Relaxed structures: P212121 BeO2H2(011) on R-3m Sr3P2O8(0001)

2 cells of BeO2H2(011) on 3 of Sr3P2O8(0001), with [11-1] along [10-10]; the film is strained by +4.8% and −3.3% in the plane and +0.5% along its normal. The learned potential PET-MAD placed the film on the substrate, for up to three pairs of terminations. DFT then relaxed up to 6 Å on each side of the interface, with the rest of the substrate held and the rest of the film rigid, and the same atoms of each slab alone.

The interface (32 Be, 64 H, 136 O, 18 P and 27 Sr atoms), relaxed in r2SCAN+rVV10:
277
Lattice="0 9.2895 0 -8.0449 -4.6447 0 0 0 48" pbc="T T F"
Sr -5.362 -0.001 6.645
Sr -8.043 4.644 6.645
Sr -2.68 4.644 6.645
O -6.611 -2.363 7.016
O -2.692 0.104 7.007
O -6.789 2.265 7.019
O -3.929 2.281 7.016
O -1.425 2.265 7.019
O -5.374 4.748 7.007
O -0.011 4.748 7.007
O -4.107 6.91 7.019
O -1.247 6.926 7.016
P -2.682 1.547 7.551
P -5.364 6.192 7.551
P -0.001 6.192 7.551
Sr -8.043 -1.543 8.957
Sr -2.68 -1.542 8.957
O -5.365 -0.006 8.952
Sr -5.361 3.102 8.957
O -2.683 4.639 8.952
O -0.002 9.284 8.952
O -2.684 1.536 9.092
O -5.366 6.18 9.092
O -0.003 6.18 9.092
P -5.364 -0.001 10.485
P -0.001 -0.001 10.485
P -2.682 4.644 10.485
O -8.043 -3.187 10.992
O -6.628 -0.726 10.996
O -4.103 -0.731 10.996
O -1.265 -0.727 10.996
O -5.362 1.458 10.992
O -6.785 3.913 10.996
O -3.946 3.918 10.996
O -1.422 3.913 10.996
O -2.68 6.102 10.992
Sr -5.363 -3.096 11.519
Sr -2.682 1.548 11.519
Sr 0 6.193 11.519
Sr -2.682 -1.548 13.071
Sr -5.363 3.096 13.071
Sr 0 3.097 13.071
O -6.787 -3.918 13.611
O -5.363 -1.452 13.611
O -6.621 0.726 13.611
O -4.105 0.726 13.611
O -1.258 0.726 13.611
O -2.682 3.192 13.611
O -3.94 5.371 13.611
O -1.424 5.371 13.611
O 0 7.837 13.611
P -5.363 0 14.137
P 0 0 14.137
P -2.682 4.645 14.137
O -2.682 -1.548 15.505
O -5.363 3.096 15.505
O 0 3.097 15.505
Sr -5.363 -3.096 15.585
Sr -2.682 1.548 15.585
Sr 0 6.193 15.585
O -5.363 0 15.666
O 0 0 15.666
O -2.682 4.645 15.666
P -2.682 -1.548 17.034
P -5.363 3.096 17.034
P 0 3.097 17.034
O -6.787 -2.275 17.56
O -3.94 -2.274 17.56
O -2.682 -0.096 17.56
O -6.621 2.37 17.56
O -4.105 2.37 17.56
O -1.258 2.37 17.56
O -5.363 4.549 17.56
O 0 4.549 17.56
O -1.424 7.015 17.56
Sr -5.363 0 18.099
Sr 0 0 18.099
Sr -2.682 4.645 18.099
Sr -5.363 -3.096 19.652
Sr -2.682 1.548 19.652
Sr 0 6.193 19.652
O -6.786 -0.819 20.134
O -1.432 -0.821 20.146
O -4.102 3.816 20.063
O -8.032 -3.012 20.226
O -3.954 -0.828 20.201
O -5.374 1.627 20.182
O -6.628 3.832 20.17
O -1.263 3.823 20.221
O -2.683 6.281 20.236
P -5.35 3.102 20.632
P -8.03 -1.543 20.704
P -2.68 -1.538 20.711
O -2.493 1.568 22.093
O -7.974 1.822 22.122
O -7.935 -1.479 22.232
O -2.63 -1.463 22.244
Sr -5.436 -0.124 22.217
O -5.234 3.173 22.153
Sr -2.828 4.569 22.189
O -5.193 6.267 22.17
Sr -0.121 9.209 22.224
P -2.668 1.527 23.624
P -0.05 6.207 23.632
P -5.357 6.164 23.7
O -3.96 0.788 24.02
O -1.387 5.515 23.973
O -6.91 0.723 24.127
O -6.655 5.435 24.082
O -2.706 2.962 24.18
O -5.38 -1.707 24.323
O -1.474 0.78 24.271
O -4.158 5.399 24.314
Sr -5.368 3.058 24.442
O -0.048 7.559 24.405
Sr -8.023 -1.629 24.577
Sr -2.764 -1.521 24.595
H -1.494 4.88 25.558
H -4.043 4.724 26.294
H -0.134 7.156 26.273
O -1.107 4.513 26.385
O -5.442 2.124 26.625
H -6.399 2.005 26.737
H -5.021 0.815 27
H -1.127 3.259 26.988
O -4.223 4.499 27.223
O -0.114 6.881 27.218
H -6.905 5.232 27.349
O -3.602 7.005 27.449
Be -4.918 -1.469 27.586
O -4.738 0.032 27.621
Be -0.943 0.938 27.638
O -0.806 2.452 27.592
O -7.712 4.752 27.565
Be -0.685 5.405 27.604
Be -4.806 3.067 27.736
H -2.857 7.585 27.668
H -6.655 0.206 28.144
H -2.731 2.576 28.133
O -6.155 -2.191 28.198
Be -3.503 5.54 28.231
O -2.12 0.144 28.295
Be -7.559 3.318 28.292
O -7.548 -0.018 28.452
O -3.587 2.283 28.481
Be -7.665 -1.635 28.593
Be -3.64 0.664 28.633
O -1.943 5.497 28.685
H -5.788 -2.858 28.811
O -6.013 3.289 28.816
H -1.696 -0.449 28.953
H -5.038 4.693 29.509
H -1.865 5.037 29.538
H -1.017 6.979 29.51
O -4.401 5.426 29.62
O -0.434 7.75 29.642
H -5.962 2.796 29.655
O -4.041 0.185 30.133
O -0.006 2.523 30.103
H -7.166 0.257 30.198
H -0.958 2.364 30.225
H -3.156 2.585 30.205
H -4.994 0.029 30.253
H -7.708 -3.856 30.723
H -3.703 -1.526 30.733
O -6.804 -0.021 31.06
O -2.781 2.301 31.06
Be -7.845 3.217 31.149
Be -3.822 5.539 31.149
O -6.394 2.529 31.375
O -2.371 4.851 31.375
Be -7.472 -1.437 31.504
Be -3.45 0.885 31.504
O -7.592 4.81 31.462
O -3.569 7.132 31.462
H -5.769 3.202 31.688
H -1.747 5.525 31.688
H -5.419 -2.022 31.93
H -1.397 0.3 31.93
Be -6.258 1.106 32.102
Be -2.236 3.429 32.102
O -4.926 4.849 32.149
O -0.904 7.172 32.149
O -6.306 -2.266 32.232
O -2.284 0.057 32.232
O -4.699 0.976 32.54
O -0.676 3.299 32.54
Be -6.43 5.424 32.458
Be -2.408 7.746 32.458
H -4.452 4.481 32.912
H -0.429 6.803 32.912
H -7.768 0.199 33.333
H -3.745 2.521 33.333
H -4.628 0.596 33.439
H -0.606 2.919 33.439
O -7.167 0.948 33.474
O -3.144 3.27 33.474
H -5.898 -1.885 33.998
H -1.875 0.438 33.998
O -6.849 5.044 33.972
O -2.827 7.367 33.972
H -7.785 -4.448 34.12
H -3.762 -2.125 34.12
H -6.485 3.303 34.535
H -2.463 5.625 34.535
O -5.594 -2.118 34.897
O -1.571 0.205 34.897
Be -6.635 1.121 34.986
Be -2.612 3.443 34.986
O -5.184 0.433 35.212
O -1.161 2.755 35.212
Be -6.262 -3.534 35.341
Be -2.24 -1.212 35.341
O -6.381 2.714 35.299
O -2.359 5.036 35.299
H -4.559 1.106 35.526
H -0.536 3.428 35.526
H -4.209 5.171 35.767
H -0.186 7.493 35.767
Be -5.048 -0.99 35.939
Be -1.025 1.332 35.939
O -7.739 0.431 35.986
O -3.716 2.753 35.986
O -5.096 4.928 36.069
O -1.073 7.25 36.069
Be -5.22 3.327 36.296
Be -1.197 5.65 36.296
O -7.511 -3.442 36.377
O -3.489 -1.12 36.377
H -7.264 0.062 36.749
H -3.242 2.384 36.749
H -7.446 -3.909 37.229
H -6.554 -1.902 37.185
H -3.423 -1.587 37.229
H -2.531 0.42 37.185
O -5.932 -1.167 37.313
O -1.91 1.156 37.313
O -5.64 2.867 37.806
O -1.618 5.189 37.806
H -6.598 2.749 37.919
H -2.576 5.072 37.919
H -4.727 5.271 37.933
H -0.705 7.593 37.933
H -5.391 1.156 38.519
H -1.369 3.478 38.519
Be -5.316 -1.091 38.817
Be -1.294 1.231 38.817
O -4.358 4.959 38.774
O -0.335 7.281 38.774
O -7.885 -4.119 38.994
O -3.862 -1.797 38.994
O -5.022 0.503 39.144
O -1 2.825 39.144
Be -5.04 3.559 39.179
Be -1.017 5.881 39.179
H -7.221 -3.478 39.301
H -3.198 -1.155 39.301
Be -7.749 -1.163 39.717
Be -3.726 1.159 39.717
O -6.391 -1.814 39.798
O -2.368 0.508 39.798
Be -7.855 3.783 39.836
Be -3.833 6.106 39.836
O -7.878 0.362 39.879
H -7.015 0.783 39.948
O -3.855 2.684 39.879
H -2.992 3.106 39.948
O -6.289 3.543 40.222
O -2.266 5.865 40.222
H -5.769 -2.372 40.519
H -1.746 -0.049 40.519
H -6.118 3.18 41.09
H -2.095 5.502 41.09
O -4.803 6.205 41.102
O -0.781 8.527 41.102
H -5.239 5.384 41.341
H -1.217 7.706 41.341

The strained slab of P212121 BeO2H2(011) alone (32 Be, 64 H and 64 O atoms), relaxed in r2SCAN+rVV10:
160
Lattice="0 9.2895 0 -8.0449 -4.6447 0 0 0 28.8" pbc="T T F"
H -6.079 2.172 6.766
H -2.056 4.494 6.767
O -5.147 2.141 6.995
O -1.124 4.463 6.996
H -4.39 4.817 7.005
H -0.367 7.141 7.006
H -5.005 0.912 7.604
H -0.983 3.233 7.604
O -4.178 4.5 7.884
O -0.155 6.824 7.884
O -7.715 4.713 8.228
H -6.912 5.241 8.156
O -3.693 7.035 8.228
H -2.89 7.564 8.157
O -4.833 0.119 8.318
O -0.811 2.44 8.318
Be -4.747 3.02 8.265
Be -0.724 5.343 8.265
Be -4.948 -1.386 8.392
Be -0.927 0.935 8.392
H -6.691 0.235 8.809
H -2.669 2.557 8.809
Be -7.554 3.246 8.925
Be -3.532 5.568 8.925
O -6.162 -2.173 8.968
O -2.14 0.148 8.969
O -7.58 -0.023 9.112
O -3.558 2.3 9.112
Be -7.685 -1.634 9.294
Be -3.663 0.689 9.295
O -5.999 3.135 9.332
O -1.977 5.458 9.331
H -5.784 -2.826 9.59
H -1.763 -0.506 9.59
H -5.913 2.676 10.183
H -5.016 4.628 10.184
H -1.891 4.999 10.182
H -0.994 6.95 10.185
O -4.428 5.396 10.3
O -0.406 7.718 10.3
O -4.05 0.195 10.797
O -0.026 2.518 10.797
H -5.004 0.049 10.927
H -7.177 0.263 10.872
H -0.981 2.372 10.926
H -3.154 2.585 10.872
H -7.723 -3.849 11.401
H -3.7 -1.527 11.401
O -6.803 -0.026 11.726
O -2.78 2.296 11.726
Be -7.843 3.212 11.814
Be -3.821 5.535 11.814
O -6.393 2.524 12.04
O -2.37 4.847 12.04
O -7.59 4.805 12.127
O -3.568 7.128 12.127
Be -7.471 -1.442 12.169
Be -3.448 0.88 12.169
H -5.768 3.198 12.354
H -1.745 5.52 12.354
H -5.418 -2.027 12.596
H -1.395 0.296 12.596
Be -6.257 1.102 12.767
Be -2.234 3.424 12.767
O -4.925 4.845 12.814
O -0.903 7.167 12.814
O -6.305 -2.27 12.898
O -2.282 0.052 12.898
Be -6.429 5.419 13.124
Be -2.406 7.742 13.124
O -4.697 0.972 13.206
O -0.675 3.294 13.206
H -4.45 4.476 13.577
H -0.428 6.799 13.577
H -7.766 0.194 13.999
H -3.744 2.516 13.999
H -4.627 0.592 14.104
O -7.165 0.943 14.14
H -0.604 2.914 14.104
O -3.143 3.265 14.14
O -6.848 5.04 14.637
O -2.826 7.362 14.637
H -5.896 -1.889 14.664
H -1.874 0.433 14.664
H -7.783 -4.452 14.785
H -3.761 -2.13 14.785
H -6.484 3.298 15.201
H -2.461 5.62 15.201
O -5.592 -2.122 15.563
O -1.57 0.2 15.563
Be -6.633 1.116 15.651
Be -2.611 3.438 15.651
O -5.182 0.428 15.878
O -1.16 2.75 15.878
Be -6.261 -3.538 16.006
Be -2.238 -1.216 16.006
O -6.38 2.709 15.964
O -2.358 5.031 15.964
H -4.557 1.101 16.191
H -0.535 3.424 16.191
H -4.207 5.166 16.433
H -0.185 7.489 16.433
Be -5.047 -0.995 16.604
Be -1.024 1.328 16.604
O -7.737 0.426 16.651
O -3.715 2.748 16.651
O -5.094 4.923 16.735
O -1.072 7.245 16.735
O -7.51 -3.447 17.043
O -3.487 -1.125 17.043
Be -5.218 3.323 16.961
Be -1.196 5.645 16.961
H -7.263 0.058 17.414
H -3.24 2.38 17.414
H -7.444 -3.914 17.895
H -6.552 -1.907 17.851
H -3.422 -1.591 17.895
H -2.53 0.415 17.851
O -5.931 -1.171 17.979
O -1.909 1.151 17.979
O -5.639 2.862 18.472
O -1.616 5.184 18.472
H -6.597 2.744 18.585
H -2.575 5.067 18.585
H -4.726 5.266 18.598
H -0.703 7.589 18.598
H -5.39 1.151 19.185
H -1.368 3.473 19.185
O -4.356 4.954 19.439
O -0.334 7.277 19.439
Be -5.315 -1.096 19.483
Be -1.292 1.226 19.483
O -7.883 -4.124 19.66
O -3.861 -1.801 19.66
O -5.021 0.498 19.809
O -0.999 2.82 19.809
Be -5.038 3.554 19.844
Be -1.016 5.877 19.844
H -7.219 -3.482 19.967
H -3.197 -1.16 19.967
Be -7.747 -1.168 20.382
Be -3.725 1.155 20.382
O -6.389 -1.818 20.464
O -7.877 0.357 20.545
O -2.367 0.504 20.464
O -3.854 2.679 20.545
Be -7.854 3.779 20.502
Be -3.831 6.101 20.502
H -7.013 0.778 20.614
H -2.991 3.101 20.614
O -6.288 3.538 20.888
O -2.265 5.861 20.888
H -5.767 -2.376 21.184
H -1.745 -0.054 21.184
H -6.116 3.175 21.756
H -2.094 5.497 21.756
O -4.802 6.2 21.768
O -0.78 8.523 21.768
H -5.238 5.379 22.007
H -1.215 7.702 22.007
